Relaxed structures from a DFT study of these cases:
- a 2-atom Rh cluster on Ir(111)
- a single Rh adatom on Ir(111)
- a 3-atom Rh cluster on Ir(111)
- a 4-atom Rh cluster on Ir(111)
- a 5-atom Rh cluster on Ir(111)
- a 6-atom Rh cluster on Ir(111)

They can include metastable forms and reference structures, such as a clean host or a free molecule. Learned potentials proposed many of the starting structures, and made any amorphous part.

A slab (Ir64Rh3, net moment 0.7 μB), relaxed in RPBE with the first 32 atoms held:
67
Lattice="10.9924 0 0 5.4962 9.5197 0 0 0 25.4431" pbc="T T F"
Ir 1.375 0.794 2.027
Ir 4.122 0.794 2.027
Ir 6.871 0.794 2.027
Ir 9.619 0.794 2.027
Ir 2.748 3.173 2.027
Ir 5.496 3.173 2.027
Ir 8.244 3.173 2.027
Ir 10.992 3.173 2.027
Ir 4.122 5.553 2.027
Ir 6.871 5.553 2.027
Ir 9.619 5.553 2.027
Ir 12.367 5.553 2.027
Ir 5.496 7.933 2.027
Ir 8.244 7.933 2.027
Ir 10.992 7.933 2.027
Ir 13.74 7.933 2.027
Ir 2.748 1.586 4.272
Ir 5.496 1.586 4.272
Ir 8.244 1.586 4.272
Ir 10.992 1.586 4.272
Ir 4.122 3.966 4.272
Ir 6.871 3.966 4.272
Ir 9.619 3.966 4.272
Ir 12.367 3.966 4.272
Ir 5.496 6.347 4.272
Ir 8.244 6.347 4.272
Ir 10.992 6.347 4.272
Ir 13.74 6.347 4.272
Ir 6.871 8.727 4.272
Ir 9.619 8.727 4.272
Ir 12.367 8.727 4.272
Ir 15.115 8.727 4.272
Ir 5.504 0.006 6.476
Ir 8.238 0.006 6.476
Ir 1.375 2.366 6.471
Ir 4.132 2.378 6.48
Ir 6.871 2.384 6.479
Ir 9.609 2.379 6.48
Ir 2.753 4.764 6.465
Ir 5.506 4.756 6.503
Ir 8.236 4.757 6.503
Ir 10.989 4.765 6.466
Ir 4.127 7.135 6.474
Ir 6.871 7.121 6.503
Ir 9.614 7.135 6.475
Ir 12.367 7.144 6.473
Ir 5.497 9.503 6.49
Ir 8.245 9.503 6.49
Ir 1.374 0.798 8.693
Ir 4.126 0.809 8.674
Ir 6.87 0.803 8.703
Ir 9.614 0.808 8.674
Ir 2.741 3.178 8.668
Ir 5.415 3.186 8.725
Ir 8.325 3.187 8.725
Ir 10.998 3.177 8.669
Ir 4.071 5.564 8.675
Ir 9.669 5.565 8.675
Ir 12.366 5.559 8.677
Ir 11.003 7.942 8.675
Ir 13.731 7.942 8.675
Ir 5.406 7.979 8.721
Ir 8.334 7.98 8.72
Ir 6.87 5.535 8.786
Rh 6.871 3.631 10.711
Rh 6.872 7.403 10.67
Rh 6.879 5.541 12.107

A slab (Ir64Rh3), relaxed in PBEsol with the first 32 atoms held:
67
Lattice="10.834 0 0 5.417 9.3825 0 0 0 25.0764" pbc="T T F"
Ir 1.355 0.782 1.998
Ir 4.063 0.782 1.998
Ir 6.772 0.782 1.998
Ir 9.48 0.782 1.998
Ir 2.708 3.127 1.998
Ir 5.417 3.127 1.998
Ir 8.125 3.127 1.998
Ir 10.834 3.127 1.998
Ir 4.063 5.473 1.998
Ir 6.772 5.473 1.998
Ir 9.48 5.473 1.998
Ir 12.188 5.473 1.998
Ir 5.417 7.819 1.998
Ir 8.125 7.819 1.998
Ir 10.834 7.819 1.998
Ir 13.542 7.819 1.998
Ir 2.708 1.564 4.21
Ir 5.417 1.564 4.21
Ir 8.125 1.564 4.21
Ir 10.834 1.564 4.21
Ir 4.063 3.909 4.21
Ir 6.772 3.909 4.21
Ir 9.48 3.909 4.21
Ir 12.189 3.909 4.21
Ir 5.417 6.255 4.21
Ir 8.125 6.255 4.21
Ir 10.834 6.255 4.21
Ir 13.542 6.255 4.21
Ir 6.772 8.601 4.21
Ir 9.48 8.601 4.21
Ir 12.188 8.601 4.21
Ir 14.897 8.601 4.21
Ir 5.425 0.005 6.389
Ir 8.118 0.005 6.389
Ir 1.355 2.332 6.384
Ir 4.07 2.342 6.389
Ir 6.771 2.349 6.392
Ir 9.473 2.343 6.389
Ir 2.712 4.694 6.379
Ir 5.424 4.687 6.413
Ir 8.119 4.688 6.414
Ir 10.831 4.694 6.379
Ir 4.066 7.031 6.386
Ir 6.771 7.021 6.414
Ir 9.477 7.031 6.386
Ir 12.188 7.039 6.385
Ir 5.417 9.368 6.398
Ir 8.126 9.369 6.398
Ir 2.701 3.133 8.547
Ir 10.84 3.132 8.547
Ir 1.354 0.782 8.574
Ir 4.066 0.797 8.553
Ir 6.771 0.796 8.584
Ir 9.477 0.797 8.553
Ir 5.334 3.135 8.597
Ir 8.208 3.136 8.597
Ir 4.015 5.484 8.558
Ir 9.527 5.485 8.558
Ir 12.188 5.479 8.556
Ir 10.845 7.827 8.553
Ir 13.532 7.827 8.553
Ir 5.325 7.865 8.592
Ir 8.219 7.867 8.592
Ir 6.771 5.454 8.65
Rh 6.772 3.567 10.536
Rh 6.773 7.304 10.494
Rh 6.783 5.46 11.867

A slab (Ir64Rh4, net moment 5.2 μB), relaxed in r2SCAN+rVV10 with the first 32 atoms held:
68
Lattice="10.8442 0 0 5.4221 9.3913 0 0 0 25.1" pbc="T T F"
Ir 1.356 0.783 2
Ir 4.067 0.783 2
Ir 6.778 0.783 2
Ir 9.489 0.783 2
Ir 2.711 3.13 2
Ir 5.422 3.13 2
Ir 8.133 3.13 2
Ir 10.844 3.13 2
Ir 4.067 5.478 2
Ir 6.778 5.478 2
Ir 9.489 5.478 2
Ir 12.2 5.478 2
Ir 5.422 7.826 2
Ir 8.133 7.826 2
Ir 10.844 7.826 2
Ir 13.555 7.826 2
Ir 2.711 1.565 4.214
Ir 5.422 1.565 4.214
Ir 8.133 1.565 4.214
Ir 10.844 1.565 4.214
Ir 4.067 3.913 4.214
Ir 6.778 3.913 4.214
Ir 9.489 3.913 4.214
Ir 12.2 3.913 4.214
Ir 5.422 6.261 4.214
Ir 8.133 6.261 4.214
Ir 10.844 6.261 4.214
Ir 13.555 6.261 4.214
Ir 6.778 8.609 4.214
Ir 9.489 8.609 4.214
Ir 12.2 8.609 4.214
Ir 14.911 8.609 4.214
Ir 8.129 0.001 6.399
Ir 1.354 2.339 6.395
Ir 4.068 2.338 6.398
Ir 6.777 2.343 6.399
Ir 9.483 2.345 6.391
Ir 2.716 4.699 6.392
Ir 5.43 4.698 6.405
Ir 8.128 4.699 6.409
Ir 10.836 4.699 6.395
Ir 4.073 7.049 6.405
Ir 6.78 7.045 6.411
Ir 9.483 7.047 6.406
Ir 12.192 7.05 6.398
Ir 5.423 9.385 6.409
Ir 8.133 9.385 6.406
Ir 10.841 9.389 6.407
Ir 1.336 0.818 8.604
Ir 4.07 0.811 8.613
Ir 6.784 0.786 8.585
Ir 9.474 0.793 8.575
Ir 2.708 3.135 8.56
Ir 5.409 3.113 8.572
Ir 8.135 3.113 8.576
Ir 10.846 3.132 8.561
Ir 6.775 5.414 8.615
Ir 9.509 5.444 8.604
Ir 4.058 5.473 8.606
Ir 12.202 5.473 8.56
Ir 8.148 7.835 8.57
Ir 10.871 7.814 8.613
Ir 13.534 7.824 8.572
Ir 5.365 7.856 8.616
Rh 5.532 6.324 10.663
Rh 8.149 6.313 10.665
Rh 6.832 8.596 10.665
Rh 9.469 8.597 10.654

A slab (Ir64Rh4, net moment 1.5 μB), relaxed in r2SCAN+rVV10 with the first 32 atoms held:
68
Lattice="10.8442 0 0 5.4221 9.3913 0 0 0 25.1" pbc="T T F"
Ir 1.356 0.783 2
Ir 4.067 0.783 2
Ir 6.778 0.783 2
Ir 9.489 0.783 2
Ir 2.711 3.13 2
Ir 5.422 3.13 2
Ir 8.133 3.13 2
Ir 10.844 3.13 2
Ir 4.067 5.478 2
Ir 6.778 5.478 2
Ir 9.489 5.478 2
Ir 12.2 5.478 2
Ir 5.422 7.826 2
Ir 8.133 7.826 2
Ir 10.844 7.826 2
Ir 13.555 7.826 2
Ir 2.711 1.565 4.214
Ir 5.422 1.565 4.214
Ir 8.133 1.565 4.214
Ir 10.844 1.565 4.214
Ir 4.067 3.913 4.214
Ir 6.778 3.913 4.214
Ir 9.489 3.913 4.214
Ir 12.2 3.913 4.214
Ir 5.422 6.261 4.214
Ir 8.133 6.261 4.214
Ir 10.844 6.261 4.214
Ir 13.555 6.261 4.214
Ir 6.778 8.609 4.214
Ir 9.489 8.609 4.214
Ir 12.2 8.609 4.214
Ir 14.911 8.609 4.214
Ir 0 0 6.397
Ir 2.711 0 6.397
Ir 1.355 2.347 6.397
Ir 4.065 2.347 6.39
Ir 6.777 2.346 6.386
Ir 9.49 2.347 6.39
Ir 5.421 4.696 6.386
Ir 8.135 4.696 6.386
Ir 10.85 4.702 6.409
Ir 13.549 4.702 6.409
Ir 6.777 7.045 6.39
Ir 9.497 7.045 6.409
Ir 12.2 7.043 6.399
Ir 14.902 7.045 6.409
Ir 10.846 9.383 6.409
Ir 13.552 9.383 6.409
Ir 1.355 0.782 8.573
Ir 4.054 0.8 8.572
Ir 6.777 0.797 8.62
Ir 9.499 0.8 8.572
Ir 2.72 3.111 8.572
Ir 5.426 3.133 8.561
Ir 8.13 3.132 8.561
Ir 10.835 3.111 8.572
Ir 12.2 5.417 8.598
Ir 4.079 5.471 8.62
Ir 6.778 5.474 8.561
Ir 9.477 5.472 8.619
Ir 5.442 7.827 8.572
Ir 8.112 7.827 8.572
Ir 10.792 7.857 8.599
Ir 13.607 7.856 8.597
Rh 10.925 6.307 10.665
Rh 13.473 6.308 10.666
Rh 12.2 8.513 10.666
Rh 12.199 7.043 12.648

A slab (Ir64Rh4), relaxed in r2SCAN+rVV10 with the first 32 atoms held:
68
Lattice="10.8442 0 0 5.4221 9.3913 0 0 0 25.1" pbc="T T F"
Ir 1.356 0.783 2
Ir 4.067 0.783 2
Ir 6.778 0.783 2
Ir 9.489 0.783 2
Ir 2.711 3.13 2
Ir 5.422 3.13 2
Ir 8.133 3.13 2
Ir 10.844 3.13 2
Ir 4.067 5.478 2
Ir 6.778 5.478 2
Ir 9.489 5.478 2
Ir 12.2 5.478 2
Ir 5.422 7.826 2
Ir 8.133 7.826 2
Ir 10.844 7.826 2
Ir 13.555 7.826 2
Ir 2.711 1.565 4.214
Ir 5.422 1.565 4.214
Ir 8.133 1.565 4.214
Ir 10.844 1.565 4.214
Ir 4.067 3.913 4.214
Ir 6.778 3.913 4.214
Ir 9.489 3.913 4.214
Ir 12.2 3.913 4.214
Ir 5.422 6.261 4.214
Ir 8.133 6.261 4.214
Ir 10.844 6.261 4.214
Ir 13.555 6.261 4.214
Ir 6.778 8.609 4.214
Ir 9.489 8.609 4.214
Ir 12.2 8.609 4.214
Ir 14.911 8.609 4.214
Ir 2.711 0.004 6.39
Ir 1.359 2.346 6.39
Ir 4.064 2.346 6.39
Ir 6.778 2.335 6.405
Ir 9.489 2.335 6.405
Ir 5.411 4.702 6.405
Ir 8.133 4.696 6.387
Ir 10.856 4.702 6.405
Ir 13.556 4.706 6.403
Ir 12.204 7.046 6.396
Ir 14.907 7.046 6.396
Ir 6.767 7.05 6.405
Ir 9.5 7.05 6.405
Ir 10.854 9.386 6.403
Ir 13.555 9.387 6.396
Ir 16.257 9.386 6.403
Ir 13.555 7.826 8.524
Ir 1.358 0.784 8.565
Ir 4.065 0.784 8.565
Ir 6.74 0.834 8.614
Ir 9.527 0.834 8.614
Ir 2.711 3.128 8.565
Ir 5.42 3.129 8.566
Ir 10.847 3.129 8.566
Ir 8.134 3.15 8.576
Ir 4.092 5.42 8.614
Ir 12.174 5.419 8.614
Ir 6.795 5.469 8.576
Ir 9.472 5.468 8.576
Ir 5.486 7.833 8.614
Ir 8.133 7.829 8.566
Ir 10.781 7.833 8.614
Rh 12.222 7.056 10.576
Rh 14.889 7.056 10.576
Rh 13.555 9.366 10.576
Rh 13.555 7.825 12.468

A slab (Ir64Rh4, net moment 3.5 μB), relaxed in RPBE with the first 32 atoms held:
68
Lattice="10.9924 0 0 5.4962 9.5197 0 0 0 25.4431" pbc="T T F"
Ir 1.375 0.794 2.027
Ir 4.122 0.794 2.027
Ir 6.871 0.794 2.027
Ir 9.619 0.794 2.027
Ir 2.748 3.173 2.027
Ir 5.496 3.173 2.027
Ir 8.244 3.173 2.027
Ir 10.992 3.173 2.027
Ir 4.122 5.553 2.027
Ir 6.871 5.553 2.027
Ir 9.619 5.553 2.027
Ir 12.367 5.553 2.027
Ir 5.496 7.933 2.027
Ir 8.244 7.933 2.027
Ir 10.992 7.933 2.027
Ir 13.74 7.933 2.027
Ir 2.748 1.586 4.272
Ir 5.496 1.586 4.272
Ir 8.244 1.586 4.272
Ir 10.992 1.586 4.272
Ir 4.122 3.966 4.272
Ir 6.871 3.966 4.272
Ir 9.619 3.966 4.272
Ir 12.367 3.966 4.272
Ir 5.496 6.347 4.272
Ir 8.244 6.347 4.272
Ir 10.992 6.347 4.272
Ir 13.74 6.347 4.272
Ir 6.871 8.727 4.272
Ir 9.619 8.727 4.272
Ir 12.367 8.727 4.272
Ir 15.115 8.727 4.272
Ir 8.241 0.002 6.481
Ir 1.373 2.369 6.478
Ir 4.125 2.368 6.482
Ir 6.87 2.376 6.481
Ir 9.614 2.377 6.473
Ir 2.755 4.763 6.475
Ir 5.506 4.765 6.491
Ir 8.239 4.766 6.496
Ir 10.983 4.764 6.478
Ir 4.132 7.145 6.491
Ir 6.875 7.142 6.503
Ir 9.612 7.144 6.495
Ir 12.357 7.148 6.482
Ir 5.499 9.512 6.497
Ir 8.245 9.512 6.495
Ir 10.989 9.518 6.49
Ir 1.353 0.832 8.724
Ir 4.129 0.829 8.728
Ir 6.877 0.797 8.696
Ir 9.602 0.806 8.686
Ir 2.744 3.178 8.669
Ir 5.484 3.155 8.683
Ir 8.247 3.153 8.686
Ir 10.995 3.174 8.671
Ir 4.109 5.545 8.724
Ir 6.866 5.481 8.737
Ir 9.641 5.516 8.724
Ir 12.368 5.547 8.669
Ir 8.266 7.946 8.7
Ir 11.026 7.921 8.728
Ir 13.719 7.931 8.682
Ir 5.432 7.965 8.737
Rh 5.603 6.407 10.801
Rh 8.261 6.401 10.806
Rh 6.926 8.713 10.807
Rh 9.614 8.725 10.793

A slab (Ir64Rh4, net moment 1.7 μB), relaxed in PBEsol with the first 32 atoms held:
68
Lattice="10.834 0 0 5.417 9.3825 0 0 0 25.0764" pbc="T T F"
Ir 1.355 0.782 1.998
Ir 4.063 0.782 1.998
Ir 6.772 0.782 1.998
Ir 9.48 0.782 1.998
Ir 2.708 3.127 1.998
Ir 5.417 3.127 1.998
Ir 8.125 3.127 1.998
Ir 10.834 3.127 1.998
Ir 4.063 5.473 1.998
Ir 6.772 5.473 1.998
Ir 9.48 5.473 1.998
Ir 12.188 5.473 1.998
Ir 5.417 7.819 1.998
Ir 8.125 7.819 1.998
Ir 10.834 7.819 1.998
Ir 13.542 7.819 1.998
Ir 2.708 1.564 4.21
Ir 5.417 1.564 4.21
Ir 8.125 1.564 4.21
Ir 10.834 1.564 4.21
Ir 4.063 3.909 4.21
Ir 6.772 3.909 4.21
Ir 9.48 3.909 4.21
Ir 12.189 3.909 4.21
Ir 5.417 6.255 4.21
Ir 8.125 6.255 4.21
Ir 10.834 6.255 4.21
Ir 13.542 6.255 4.21
Ir 6.772 8.601 4.21
Ir 9.48 8.601 4.21
Ir 12.188 8.601 4.21
Ir 14.897 8.601 4.21
Ir 8.121 0.002 6.395
Ir 1.354 2.338 6.389
Ir 4.066 2.335 6.393
Ir 6.771 2.341 6.395
Ir 9.475 2.343 6.385
Ir 2.714 4.694 6.386
Ir 5.424 4.695 6.401
Ir 8.123 4.695 6.406
Ir 10.827 4.695 6.389
Ir 4.07 7.041 6.401
Ir 6.773 7.038 6.409
Ir 9.476 7.04 6.405
Ir 12.181 7.045 6.393
Ir 5.419 9.379 6.406
Ir 8.126 9.378 6.405
Ir 10.831 9.381 6.404
Ir 2.706 3.132 8.549
Ir 12.191 5.468 8.549
Ir 1.333 0.822 8.604
Ir 4.067 0.818 8.607
Ir 6.776 0.784 8.577
Ir 9.465 0.794 8.567
Ir 5.406 3.112 8.564
Ir 8.128 3.109 8.567
Ir 10.836 3.129 8.55
Ir 6.769 5.403 8.605
Ir 9.504 5.435 8.604
Ir 4.052 5.467 8.605
Ir 8.142 7.828 8.568
Ir 10.867 7.804 8.607
Ir 13.524 7.817 8.564
Ir 5.355 7.852 8.605
Rh 5.531 6.32 10.618
Rh 8.137 6.316 10.626
Rh 6.83 8.58 10.626
Rh 9.452 8.585 10.614

A slab (Ir64Rh4, net moment 1 μB), relaxed in RPBE with the first 32 atoms held:
68
Lattice="10.9924 0 0 5.4962 9.5197 0 0 0 25.4431" pbc="T T F"
Ir 1.375 0.794 2.027
Ir 4.122 0.794 2.027
Ir 6.871 0.794 2.027
Ir 9.619 0.794 2.027
Ir 2.748 3.173 2.027
Ir 5.496 3.173 2.027
Ir 8.244 3.173 2.027
Ir 10.992 3.173 2.027
Ir 4.122 5.553 2.027
Ir 6.871 5.553 2.027
Ir 9.619 5.553 2.027
Ir 12.367 5.553 2.027
Ir 5.496 7.933 2.027
Ir 8.244 7.933 2.027
Ir 10.992 7.933 2.027
Ir 13.74 7.933 2.027
Ir 2.748 1.586 4.272
Ir 5.496 1.586 4.272
Ir 8.244 1.586 4.272
Ir 10.992 1.586 4.272
Ir 4.122 3.966 4.272
Ir 6.871 3.966 4.272
Ir 9.619 3.966 4.272
Ir 12.367 3.966 4.272
Ir 5.496 6.347 4.272
Ir 8.244 6.347 4.272
Ir 10.992 6.347 4.272
Ir 13.74 6.347 4.272
Ir 6.871 8.727 4.272
Ir 9.619 8.727 4.272
Ir 12.367 8.727 4.272
Ir 15.115 8.727 4.272
Ir 0 0 6.479
Ir 2.748 0 6.479
Ir 1.374 2.38 6.479
Ir 4.121 2.379 6.473
Ir 6.87 2.377 6.471
Ir 9.62 2.379 6.473
Ir 5.494 4.761 6.471
Ir 8.247 4.761 6.471
Ir 10.999 4.768 6.495
Ir 13.734 4.768 6.495
Ir 6.87 7.141 6.473
Ir 9.629 7.142 6.495
Ir 12.367 7.14 6.488
Ir 15.104 7.142 6.495
Ir 10.997 9.51 6.496
Ir 13.737 9.51 6.495
Ir 1.374 0.793 8.685
Ir 4.109 0.812 8.683
Ir 6.871 0.805 8.741
Ir 9.632 0.813 8.683
Ir 2.758 3.152 8.683
Ir 5.5 3.175 8.673
Ir 8.241 3.175 8.673
Ir 10.983 3.152 8.682
Ir 4.132 5.548 8.741
Ir 6.87 5.549 8.673
Ir 9.608 5.547 8.742
Ir 12.366 5.488 8.719
Ir 5.52 7.936 8.682
Ir 8.221 7.936 8.682
Ir 10.936 7.966 8.72
Ir 13.798 7.966 8.72
Rh 11.07 6.391 10.814
Rh 13.663 6.391 10.814
Rh 12.366 8.637 10.814
Rh 12.368 7.14 12.831

A slab (Ir64Rh4), relaxed in PBEsol with the first 32 atoms held:
68
Lattice="10.834 0 0 5.417 9.3825 0 0 0 25.0764" pbc="T T F"
Ir 1.355 0.782 1.998
Ir 4.063 0.782 1.998
Ir 6.772 0.782 1.998
Ir 9.48 0.782 1.998
Ir 2.708 3.127 1.998
Ir 5.417 3.127 1.998
Ir 8.125 3.127 1.998
Ir 10.834 3.127 1.998
Ir 4.063 5.473 1.998
Ir 6.772 5.473 1.998
Ir 9.48 5.473 1.998
Ir 12.188 5.473 1.998
Ir 5.417 7.819 1.998
Ir 8.125 7.819 1.998
Ir 10.834 7.819 1.998
Ir 13.542 7.819 1.998
Ir 2.708 1.564 4.21
Ir 5.417 1.564 4.21
Ir 8.125 1.564 4.21
Ir 10.834 1.564 4.21
Ir 4.063 3.909 4.21
Ir 6.772 3.909 4.21
Ir 9.48 3.909 4.21
Ir 12.189 3.909 4.21
Ir 5.417 6.255 4.21
Ir 8.125 6.255 4.21
Ir 10.834 6.255 4.21
Ir 13.542 6.255 4.21
Ir 6.772 8.601 4.21
Ir 9.48 8.601 4.21
Ir 12.188 8.601 4.21
Ir 14.897 8.601 4.21
Ir 0 0 6.392
Ir 2.709 0 6.392
Ir 1.354 2.346 6.392
Ir 4.061 2.345 6.386
Ir 6.771 2.344 6.383
Ir 9.482 2.345 6.386
Ir 5.416 4.692 6.383
Ir 8.127 4.692 6.383
Ir 10.838 4.698 6.404
Ir 13.539 4.698 6.404
Ir 6.771 7.039 6.386
Ir 9.487 7.037 6.404
Ir 12.188 7.037 6.399
Ir 14.89 7.037 6.404
Ir 10.838 9.376 6.404
Ir 13.539 9.376 6.404
Ir 1.355 0.782 8.563
Ir 4.051 0.799 8.563
Ir 6.771 0.792 8.622
Ir 9.492 0.799 8.562
Ir 2.718 3.108 8.562
Ir 5.42 3.129 8.553
Ir 8.123 3.129 8.553
Ir 10.825 3.108 8.562
Ir 12.188 5.41 8.588
Ir 4.072 5.468 8.623
Ir 6.771 5.47 8.553
Ir 9.47 5.468 8.623
Ir 5.439 7.821 8.562
Ir 8.104 7.821 8.562
Ir 10.779 7.851 8.587
Ir 13.598 7.851 8.588
Rh 10.913 6.301 10.638
Rh 13.464 6.301 10.639
Rh 12.188 8.51 10.638
Rh 12.189 7.038 12.609

A slab (Ir64Rh5, net moment 6.2 μB), relaxed in r2SCAN+rVV10 with the first 32 atoms held:
69
Lattice="10.8442 0 0 5.4221 9.3913 0 0 0 25.1" pbc="T T F"
Ir 1.356 0.783 2
Ir 4.067 0.783 2
Ir 6.778 0.783 2
Ir 9.489 0.783 2
Ir 2.711 3.13 2
Ir 5.422 3.13 2
Ir 8.133 3.13 2
Ir 10.844 3.13 2
Ir 4.067 5.478 2
Ir 6.778 5.478 2
Ir 9.489 5.478 2
Ir 12.2 5.478 2
Ir 5.422 7.826 2
Ir 8.133 7.826 2
Ir 10.844 7.826 2
Ir 13.555 7.826 2
Ir 2.711 1.565 4.214
Ir 5.422 1.565 4.214
Ir 8.133 1.565 4.214
Ir 10.844 1.565 4.214
Ir 4.067 3.913 4.214
Ir 6.778 3.913 4.214
Ir 9.489 3.913 4.214
Ir 12.2 3.913 4.214
Ir 5.422 6.261 4.214
Ir 8.133 6.261 4.214
Ir 10.844 6.261 4.214
Ir 13.555 6.261 4.214
Ir 6.778 8.609 4.214
Ir 9.489 8.609 4.214
Ir 12.2 8.609 4.214
Ir 14.911 8.609 4.214
Ir 2.703 0 6.411
Ir 5.418 0.001 6.391
Ir 1.356 2.338 6.403
Ir 4.064 2.348 6.399
Ir 6.774 2.349 6.392
Ir 9.488 2.34 6.401
Ir 2.719 4.699 6.403
Ir 5.417 4.7 6.411
Ir 8.124 4.699 6.395
Ir 10.846 4.694 6.395
Ir 4.072 7.045 6.414
Ir 6.769 7.047 6.412
Ir 9.48 7.048 6.395
Ir 12.206 7.047 6.402
Ir 5.422 9.385 6.413
Ir 13.562 9.387 6.415
Ir 1.403 0.813 8.619
Ir 4.08 0.786 8.578
Ir 6.762 0.793 8.569
Ir 9.437 0.821 8.618
Ir 2.713 3.129 8.58
Ir 5.426 3.115 8.578
Ir 8.122 3.147 8.57
Ir 10.84 3.143 8.603
Ir 4.064 5.421 8.619
Ir 6.799 5.451 8.609
Ir 9.496 5.475 8.561
Ir 12.188 5.476 8.604
Ir 5.435 7.818 8.57
Ir 8.166 7.82 8.609
Ir 10.826 7.829 8.569
Ir 13.496 7.853 8.618
Rh 10.854 1.468 10.66
Rh 5.416 6.3 10.68
Rh 13.645 6.301 10.66
Rh 6.74 8.595 10.681
Rh 14.966 8.577 10.691

A slab (Ir64Rh5, net moment 4.6 μB), relaxed in r2SCAN+rVV10 with the first 32 atoms held:
69
Lattice="10.8442 0 0 5.4221 9.3913 0 0 0 25.1" pbc="T T F"
Ir 1.356 0.783 2
Ir 4.067 0.783 2
Ir 6.778 0.783 2
Ir 9.489 0.783 2
Ir 2.711 3.13 2
Ir 5.422 3.13 2
Ir 8.133 3.13 2
Ir 10.844 3.13 2
Ir 4.067 5.478 2
Ir 6.778 5.478 2
Ir 9.489 5.478 2
Ir 12.2 5.478 2
Ir 5.422 7.826 2
Ir 8.133 7.826 2
Ir 10.844 7.826 2
Ir 13.555 7.826 2
Ir 2.711 1.565 4.214
Ir 5.422 1.565 4.214
Ir 8.133 1.565 4.214
Ir 10.844 1.565 4.214
Ir 4.067 3.913 4.214
Ir 6.778 3.913 4.214
Ir 9.489 3.913 4.214
Ir 12.2 3.913 4.214
Ir 5.422 6.261 4.214
Ir 8.133 6.261 4.214
Ir 10.844 6.261 4.214
Ir 13.555 6.261 4.214
Ir 6.778 8.609 4.214
Ir 9.489 8.609 4.214
Ir 12.2 8.609 4.214
Ir 14.911 8.609 4.214
Ir 0.008 0.005 6.387
Ir 2.714 0 6.395
Ir 5.42 0.002 6.412
Ir 4.067 2.344 6.402
Ir 1.366 2.354 6.409
Ir 6.777 2.352 6.396
Ir 9.497 2.352 6.387
Ir 5.418 4.693 6.391
Ir 8.13 4.699 6.413
Ir 10.845 4.698 6.395
Ir 13.552 4.697 6.402
Ir 4.069 7.04 6.396
Ir 6.779 7.039 6.413
Ir 9.49 7.044 6.399
Ir 12.2 7.041 6.412
Ir 13.55 9.388 6.388
Ir 5.453 3.113 8.525
Ir 4.067 5.514 8.525
Ir 1.342 0.771 8.569
Ir 4.063 0.755 8.626
Ir 6.799 0.766 8.58
Ir 9.492 0.784 8.563
Ir 2.672 3.108 8.621
Ir 8.15 3.129 8.624
Ir 10.827 3.125 8.569
Ir 6.806 5.495 8.627
Ir 9.508 5.483 8.579
Ir 12.174 5.489 8.626
Ir 5.429 7.842 8.624
Ir 8.147 7.841 8.579
Ir 10.845 7.827 8.581
Ir 13.551 7.853 8.58
Rh 4.268 2.554 10.658
Rh 6.54 3.862 10.682
Rh 2.99 4.768 10.657
Rh 5.258 6.081 10.682
Rh 4.754 4.311 12.437

A slab (Ir64Rh5, net moment 2.4 μB), relaxed in RPBE with the first 32 atoms held:
69
Lattice="10.9924 0 0 5.4962 9.5197 0 0 0 25.4431" pbc="T T F"
Ir 1.375 0.794 2.027
Ir 4.122 0.794 2.027
Ir 6.871 0.794 2.027
Ir 9.619 0.794 2.027
Ir 2.748 3.173 2.027
Ir 5.496 3.173 2.027
Ir 8.244 3.173 2.027
Ir 10.992 3.173 2.027
Ir 4.122 5.553 2.027
Ir 6.871 5.553 2.027
Ir 9.619 5.553 2.027
Ir 12.367 5.553 2.027
Ir 5.496 7.933 2.027
Ir 8.244 7.933 2.027
Ir 10.992 7.933 2.027
Ir 13.74 7.933 2.027
Ir 2.748 1.586 4.272
Ir 5.496 1.586 4.272
Ir 8.244 1.586 4.272
Ir 10.992 1.586 4.272
Ir 4.122 3.966 4.272
Ir 6.871 3.966 4.272
Ir 9.619 3.966 4.272
Ir 12.367 3.966 4.272
Ir 5.496 6.347 4.272
Ir 8.244 6.347 4.272
Ir 10.992 6.347 4.272
Ir 13.74 6.347 4.272
Ir 6.871 8.727 4.272
Ir 9.619 8.727 4.272
Ir 12.367 8.727 4.272
Ir 15.115 8.727 4.272
Ir 5.492 0.002 6.473
Ir 1.374 2.367 6.49
Ir 4.121 2.381 6.479
Ir 6.867 2.383 6.472
Ir 9.619 2.368 6.483
Ir 2.759 4.767 6.489
Ir 5.494 4.77 6.496
Ir 8.235 4.766 6.476
Ir 10.999 4.757 6.483
Ir 4.13 7.143 6.507
Ir 6.86 7.146 6.503
Ir 9.609 7.145 6.476
Ir 12.377 7.145 6.483
Ir 5.498 9.512 6.507
Ir 8.236 9.518 6.497
Ir 13.751 9.514 6.502
Ir 1.428 0.831 8.745
Ir 4.135 0.801 8.687
Ir 6.847 0.806 8.678
Ir 9.553 0.846 8.739
Ir 2.749 3.173 8.689
Ir 5.496 3.159 8.687
Ir 8.231 3.191 8.676
Ir 10.984 3.182 8.717
Ir 4.117 5.488 8.746
Ir 6.897 5.522 8.732
Ir 9.623 5.55 8.669
Ir 12.355 5.556 8.716
Ir 5.506 7.928 8.709
Ir 8.285 7.927 8.732
Ir 10.97 7.935 8.677
Ir 13.663 7.963 8.739
Rh 10.996 1.455 10.806
Rh 5.543 6.388 10.814
Rh 13.857 6.411 10.806
Rh 6.857 8.664 10.815
Rh 15.136 8.715 10.816
